Relaxed surfaces of Pd3P4S2 (P21/c)

Miller indices refer to the conventional cell with roughly a = 9.6 Å, b = 5.7 Å, c = 5.8 Å, beta = 92.4°. A slab's termination, or an adsorbate's site, needn't be the most stable one. Unless it was free, the lattice is the bulk crystal's, which may come from another functional.

A (100) slab (16 P, 12 Pd and 8 S atoms), relaxed in r2SCAN+rVV10:
36
Lattice="5.7517 0 0 0 5.7708 0 0 0 30.8149" pbc="T T F"
S 2.213 0.617 7.138
S 0.663 3.503 7.138
Pd 2.887 2.842 7.668
Pd 5.741 5.728 7.668
P 5.06 2.137 8.033
P 3.568 5.023 8.033
P 5.033 2.476 10.221
P 3.594 5.361 10.221
Pd 2.877 1.745 10.62
Pd 5.751 4.63 10.62
P 0.718 1.015 11.006
P 2.158 3.901 11.006
P 0.694 1.364 13.19
P 2.181 4.249 13.19
Pd 2.857 0.656 13.587
Pd 0.019 3.542 13.587
S 3.539 2.884 14.084
S 5.089 5.77 14.084
S 0.663 2.387 16.73
S 2.213 5.272 16.73
Pd 2.895 1.729 17.228
Pd 5.733 4.615 17.228
P 5.057 1.022 17.625
P 3.57 3.907 17.625
P 5.034 1.37 19.809
P 3.594 4.256 19.809
Pd 2.875 0.641 20.195
Pd 0.001 3.526 20.195
P 2.158 2.795 20.594
P 0.718 5.681 20.594
P 0.692 0.248 22.782
P 2.184 3.134 22.782
Pd 0.011 2.429 23.147
Pd 2.865 5.314 23.147
S 3.539 1.768 23.677
S 5.089 4.654 23.677
